Relaxed structures from a DFT study of the Al adatom on Al/Cu-terminated D513 Cu2Al3(11-20)

They can include metastable forms and reference structures, such as a clean host or a free molecule. Learned potentials proposed many of the starting structures, and made any amorphous part.

The clean face (15 Al and 10 Cu atoms), relaxed in r2SCAN with the first 10 atoms held:
25
Lattice="4.9917 0 0 0 7.1044 0 0 0 23" pbc="T T F"
Al 0 0 6.5
Al 1.748 2.368 6.5
Cu 4.195 2.368 6.5
Cu 0.797 4.736 6.5
Al 3.243 4.736 6.5
Cu 0.797 1.184 8.551
Al 3.243 1.184 8.551
Al 0 3.552 8.551
Al 1.748 5.92 8.551
Cu 4.195 5.92 8.551
Al 0 0 10.615
Al 1.764 2.349 10.642
Cu 4.225 2.381 10.639
Cu 0.766 4.724 10.639
Al 3.228 4.755 10.642
Cu 0.758 1.151 12.677
Al 0 3.552 12.715
Cu 4.233 5.953 12.677
Al 3.232 1.194 12.765
Al 1.759 5.911 12.765
Cu 4.26 2.382 14.744
Cu 0.731 4.723 14.744
Al 1.744 2.374 14.797
Al 3.247 4.73 14.797
Al 0 0 14.913

A slab (60 Al and 40 Cu atoms), relaxed in r2SCAN with the first 40 atoms held:
100
Lattice="9.9833 -7.1044 0 9.9833 7.1044 0 0 0 23" pbc="T T F"
Al 6.74 -4.736 6.5
Cu 9.186 -4.736 6.5
Al 11.732 -4.736 6.5
Cu 5.789 -2.368 6.5
Al 8.235 -2.368 6.5
Cu 10.78 -2.368 6.5
Al 13.227 -2.368 6.5
Cu 15.772 -2.368 6.5
Al 0 0 6.5
Al 4.992 0 6.5
Al 9.983 0 6.5
Al 14.975 0 6.5
Cu 4.195 2.368 6.5
Al 6.74 2.368 6.5
Cu 9.186 2.368 6.5
Al 11.732 2.368 6.5
Cu 14.178 2.368 6.5
Al 8.235 4.736 6.5
Cu 10.78 4.736 6.5
Al 13.227 4.736 6.5
Cu 10.78 -5.92 8.551
Al 4.992 -3.552 8.551
Al 9.983 -3.552 8.551
Al 1.748 -1.184 8.551
Cu 4.195 -1.184 8.551
Al 6.74 -1.184 8.551
Cu 9.186 -1.184 8.551
Al 11.732 -1.184 8.551
Cu 14.178 -1.184 8.551
Al 16.723 -1.184 8.551
Al 3.243 1.184 8.551
Cu 5.789 1.184 8.551
Al 8.235 1.184 8.551
Cu 10.78 1.184 8.551
Al 13.227 1.184 8.551
Cu 15.772 1.184 8.551
Al 18.218 1.184 8.551
Al 4.992 3.552 8.551
Al 9.983 3.552 8.551
Cu 9.186 5.92 8.551
Al 6.756 -4.759 10.65
Al 11.748 -4.759 10.65
Cu 9.22 -4.721 10.647
Cu 5.755 -2.384 10.647
Cu 10.746 -2.384 10.647
Cu 15.738 -2.384 10.647
Al 8.219 -2.345 10.65
Al 13.21 -2.345 10.65
Al 0 0 10.622
Al 4.992 0 10.622
Al 9.983 0 10.622
Al 14.975 0 10.622
Al 6.757 2.345 10.65
Al 11.748 2.345 10.65
Cu 4.229 2.384 10.647
Cu 9.22 2.384 10.647
Cu 14.212 2.384 10.647
Cu 10.746 4.72 10.647
Al 8.219 4.759 10.65
Al 13.21 4.759 10.65
Cu 10.744 -5.955 12.689
Al 4.992 -3.552 12.73
Al 9.983 -3.552 12.73
Cu 4.231 -1.15 12.689
Cu 9.223 -1.15 12.689
Cu 14.215 -1.15 12.689
Cu 5.752 1.15 12.689
Cu 10.744 1.15 12.689
Cu 15.735 1.15 12.689
Al 4.992 3.552 12.73
Al 9.983 3.552 12.73
Cu 9.223 5.955 12.689
Al 1.757 -1.194 12.784
Al 6.749 -1.194 12.784
Al 11.741 -1.194 12.784
Al 16.732 -1.194 12.784
Al 3.234 1.194 12.784
Al 8.226 1.194 12.784
Al 13.218 1.194 12.784
Al 18.209 1.194 12.784
Al 6.733 -4.729 14.813
Cu 9.251 -4.72 14.76
Al 11.725 -4.729 14.813
Cu 5.724 -2.384 14.76
Al 8.242 -2.375 14.813
Cu 10.715 -2.384 14.76
Al 13.233 -2.375 14.813
Cu 15.707 -2.384 14.76
Cu 4.26 2.384 14.76
Al 6.733 2.375 14.813
Cu 9.251 2.384 14.76
Al 11.725 2.375 14.813
Cu 14.243 2.384 14.76
Al 8.242 4.729 14.813
Cu 10.715 4.72 14.76
Al 13.233 4.729 14.813
Al 0 0 14.921
Al 4.992 0 14.921
Al 9.983 0 14.921
Al 14.975 0 14.921

A slab (61 Al and 40 Cu atoms), relaxed in r2SCAN with the first 40 atoms held:
101
Lattice="9.9833 -7.1044 0 9.9833 7.1044 0 0 0 23" pbc="T T F"
Al 6.74 -4.736 6.5
Cu 9.186 -4.736 6.5
Al 11.732 -4.736 6.5
Cu 5.789 -2.368 6.5
Al 8.235 -2.368 6.5
Cu 10.78 -2.368 6.5
Al 13.227 -2.368 6.5
Cu 15.772 -2.368 6.5
Al 0 0 6.5
Al 4.992 0 6.5
Al 9.983 0 6.5
Al 14.975 0 6.5
Cu 4.195 2.368 6.5
Al 6.74 2.368 6.5
Cu 9.186 2.368 6.5
Al 11.732 2.368 6.5
Cu 14.178 2.368 6.5
Al 8.235 4.736 6.5
Cu 10.78 4.736 6.5
Al 13.227 4.736 6.5
Cu 10.78 -5.92 8.551
Al 4.992 -3.552 8.551
Al 9.983 -3.552 8.551
Al 1.748 -1.184 8.551
Cu 4.195 -1.184 8.551
Al 6.74 -1.184 8.551
Cu 9.186 -1.184 8.551
Al 11.732 -1.184 8.551
Cu 14.178 -1.184 8.551
Al 16.723 -1.184 8.551
Al 3.243 1.184 8.551
Cu 5.789 1.184 8.551
Al 8.235 1.184 8.551
Cu 10.78 1.184 8.551
Al 13.227 1.184 8.551
Cu 15.772 1.184 8.551
Al 18.218 1.184 8.551
Al 4.992 3.552 8.551
Al 9.983 3.552 8.551
Cu 9.186 5.92 8.551
Al 9.982 -7.094 10.624
Al 6.76 -4.76 10.648
Al 11.744 -4.758 10.644
Cu 10.738 -2.391 10.642
Al 13.217 -2.353 10.638
Cu 15.745 -2.388 10.625
Al 8.215 -2.344 10.648
Al 4.992 -0.011 10.624
Al 9.98 0.004 10.631
Al 14.978 -0.004 10.631
Al 6.748 2.342 10.629
Cu 4.217 2.375 10.64
Cu 9.213 2.388 10.625
Al 11.741 2.354 10.639
Cu 14.22 2.391 10.642
Cu 10.758 4.73 10.639
Al 8.226 4.763 10.629
Al 13.214 4.758 10.644
Cu 9.22 -4.711 10.665
Cu 5.755 -2.393 10.665
Cu 10.743 -5.928 12.692
Cu 4.232 -1.176 12.692
Al 11.744 -1.212 12.697
Cu 14.215 -1.151 12.705
Al 16.737 -1.206 12.738
Cu 9.223 -1.138 12.706
Cu 5.751 1.128 12.694
Cu 15.734 1.138 12.706
Al 8.22 1.207 12.739
Cu 10.743 1.151 12.706
Al 13.214 1.212 12.697
Al 5.015 3.541 12.705
Al 9.959 3.564 12.704
Cu 9.223 5.977 12.694
Al 9.992 -3.521 12.774
Al 1.759 -1.184 12.772
Al 6.751 -1.208 12.793
Al 3.232 1.184 12.773
Al 18.207 1.209 12.793
Al 14.965 3.522 12.773
Cu 15.781 -2.436 14.711
Cu 4.276 2.34 14.743
Cu 9.177 2.438 14.711
Cu 10.698 4.765 14.742
Al 6.712 -4.74 14.822
Cu 9.239 -4.712 14.78
Al 11.722 -4.709 14.807
Al 13.332 -2.463 14.812
Cu 5.735 -2.393 14.78
Al 8.262 -2.364 14.822
Cu 10.803 -2.261 14.791
Cu 14.154 2.263 14.79
Al 6.735 2.356 14.793
Al 11.625 2.463 14.813
Al 8.239 4.75 14.793
Al 13.235 4.71 14.806
Al 9.969 -7.078 14.928
Al 5.005 -0.026 14.928
Al 15.171 -0.078 14.985
Al 9.785 0.08 14.985
Al 12.478 0 15.224

A slab (61 Al and 40 Cu atoms), relaxed in r2SCAN with the first 40 atoms held:
101
Lattice="9.9833 -7.1044 0 9.9833 7.1044 0 0 0 23" pbc="T T F"
Al 6.74 -4.736 6.5
Cu 9.186 -4.736 6.5
Al 11.732 -4.736 6.5
Cu 5.789 -2.368 6.5
Al 8.235 -2.368 6.5
Cu 10.78 -2.368 6.5
Al 13.227 -2.368 6.5
Cu 15.772 -2.368 6.5
Al 0 0 6.5
Al 4.992 0 6.5
Al 9.983 0 6.5
Al 14.975 0 6.5
Cu 4.195 2.368 6.5
Al 6.74 2.368 6.5
Cu 9.186 2.368 6.5
Al 11.732 2.368 6.5
Cu 14.178 2.368 6.5
Al 8.235 4.736 6.5
Cu 10.78 4.736 6.5
Al 13.227 4.736 6.5
Cu 10.78 -5.92 8.551
Al 4.992 -3.552 8.551
Al 9.983 -3.552 8.551
Al 1.748 -1.184 8.551
Cu 4.195 -1.184 8.551
Al 6.74 -1.184 8.551
Cu 9.186 -1.184 8.551
Al 11.732 -1.184 8.551
Cu 14.178 -1.184 8.551
Al 16.723 -1.184 8.551
Al 3.243 1.184 8.551
Cu 5.789 1.184 8.551
Al 8.235 1.184 8.551
Cu 10.78 1.184 8.551
Al 13.227 1.184 8.551
Cu 15.772 1.184 8.551
Al 18.218 1.184 8.551
Al 4.992 3.552 8.551
Al 9.983 3.552 8.551
Cu 9.186 5.92 8.551
Al 9.982 -7.102 10.638
Al 6.749 -4.769 10.645
Al 11.738 -4.752 10.633
Cu 9.208 -4.722 10.625
Cu 5.758 -2.397 10.63
Al 8.22 -2.354 10.628
Cu 10.751 -2.384 10.637
Al 13.212 -2.347 10.634
Al 5.004 -0.002 10.636
Al 9.988 0.006 10.625
Al 14.98 -0.01 10.626
Al 6.764 2.346 10.647
Al 11.75 2.35 10.643
Cu 4.237 2.392 10.633
Cu 10.739 4.719 10.637
Cu 15.737 -2.392 10.669
Cu 9.227 2.393 10.652
Cu 14.204 2.381 10.653
Al 8.214 4.765 10.653
Al 13.212 4.766 10.657
Cu 10.762 -5.948 12.694
Al 9.956 -3.563 12.713
Al 1.744 -1.214 12.738
Al 11.723 -1.182 12.733
Cu 14.207 -1.181 12.7
Cu 4.217 -1.125 12.707
Cu 9.21 -1.15 12.698
Cu 5.781 1.139 12.716
Cu 15.73 1.127 12.696
Al 8.251 1.186 12.743
Cu 10.755 1.173 12.692
Al 3.25 1.25 12.681
Al 9.99 3.579 12.749
Al 14.959 3.556 12.726
Cu 9.209 5.962 12.715
Al 6.739 -1.224 12.754
Al 16.723 -1.216 12.81
Al 13.218 1.183 12.796
Al 18.212 1.192 12.766
Al 4.97 3.514 12.761
Cu 9.146 -4.695 14.735
Cu 5.767 -2.463 14.747
Cu 10.671 -2.346 14.732
Al 6.712 -4.772 14.807
Cu 15.68 -2.452 14.804
Al 8.215 -2.376 14.802
Al 13.16 -2.262 14.821
Cu 2.586 0.111 14.832
Al 6.821 2.331 14.77
Cu 9.281 2.39 14.762
Al 11.741 2.426 14.793
Cu 14.237 2.386 14.768
Al 8.26 4.758 14.84
Cu 10.753 4.783 14.786
Al 11.55 -4.69 14.881
Al 3.302 -2.345 14.879
Al 9.965 0.02 14.924
Al 14.99 -0.015 14.933
Al 9.964 -7.045 14.972
Al 5.151 -0.128 14.967
Al 4.205 2.322 15.137

A slab (61 Al and 40 Cu atoms), relaxed in r2SCAN with the first 40 atoms held:
101
Lattice="9.9833 -7.1044 0 9.9833 7.1044 0 0 0 23" pbc="T T F"
Al 6.74 -4.736 6.5
Cu 9.186 -4.736 6.5
Al 11.732 -4.736 6.5
Cu 5.789 -2.368 6.5
Al 8.235 -2.368 6.5
Cu 10.78 -2.368 6.5
Al 13.227 -2.368 6.5
Cu 15.772 -2.368 6.5
Al 0 0 6.5
Al 4.992 0 6.5
Al 9.983 0 6.5
Al 14.975 0 6.5
Cu 4.195 2.368 6.5
Al 6.74 2.368 6.5
Cu 9.186 2.368 6.5
Al 11.732 2.368 6.5
Cu 14.178 2.368 6.5
Al 8.235 4.736 6.5
Cu 10.78 4.736 6.5
Al 13.227 4.736 6.5
Cu 10.78 -5.92 8.551
Al 4.992 -3.552 8.551
Al 9.983 -3.552 8.551
Al 1.748 -1.184 8.551
Cu 4.195 -1.184 8.551
Al 6.74 -1.184 8.551
Cu 9.186 -1.184 8.551
Al 11.732 -1.184 8.551
Cu 14.178 -1.184 8.551
Al 16.723 -1.184 8.551
Al 3.243 1.184 8.551
Cu 5.789 1.184 8.551
Al 8.235 1.184 8.551
Cu 10.78 1.184 8.551
Al 13.227 1.184 8.551
Cu 15.772 1.184 8.551
Al 18.218 1.184 8.551
Al 4.992 3.552 8.551
Al 9.983 3.552 8.551
Cu 9.186 5.92 8.551
Al 6.756 -4.757 10.646
Al 11.749 -4.757 10.647
Cu 9.22 -4.719 10.647
Cu 5.756 -2.383 10.644
Cu 10.747 -2.386 10.647
Cu 15.741 -2.385 10.649
Al 8.218 -2.347 10.647
Al 13.21 -2.347 10.646
Al 4.992 0 10.622
Al 9.985 0.001 10.626
Al 14.975 0 10.622
Al 6.755 2.343 10.648
Al 11.746 2.345 10.646
Cu 4.228 2.383 10.644
Cu 9.22 2.383 10.649
Cu 14.209 2.385 10.649
Cu 10.747 4.722 10.648
Al 8.221 4.759 10.646
Al 13.212 4.762 10.648
Al 9.982 7.103 10.626
Cu 10.751 -5.952 12.687
Al 9.983 -3.552 12.735
Al 4.992 -3.547 12.729
Cu 9.216 -1.153 12.687
Cu 14.213 -1.155 12.689
Cu 4.23 -1.145 12.695
Cu 5.754 1.146 12.695
Cu 10.745 1.148 12.697
Cu 15.737 1.156 12.688
Al 4.992 3.548 12.729
Al 9.984 3.552 12.746
Cu 9.222 5.957 12.696
Al 1.759 -1.197 12.766
Al 6.745 -1.199 12.785
Al 11.738 -1.199 12.782
Al 16.728 -1.185 12.768
Al 3.239 1.199 12.785
Al 8.224 1.197 12.765
Al 13.222 1.185 12.77
Al 18.212 1.2 12.783
Al 6.733 -4.732 14.817
Cu 9.25 -4.716 14.768
Al 11.728 -4.729 14.819
Cu 5.722 -2.385 14.764
Al 8.239 -2.375 14.819
Cu 10.717 -2.388 14.768
Al 13.233 -2.372 14.817
Cu 15.705 -2.384 14.753
Cu 4.263 2.386 14.764
Al 6.735 2.371 14.823
Cu 9.244 2.351 14.792
Al 11.745 2.364 14.784
Cu 14.245 2.385 14.754
Al 8.221 4.743 14.783
Al 13.232 4.735 14.822
Cu 10.722 4.753 14.793
Al 9.995 -7.087 14.911
Al 4.992 0 14.931
Al 9.974 -0.017 14.911
Al 14.975 0 14.919
Al 9.972 3.552 16.938
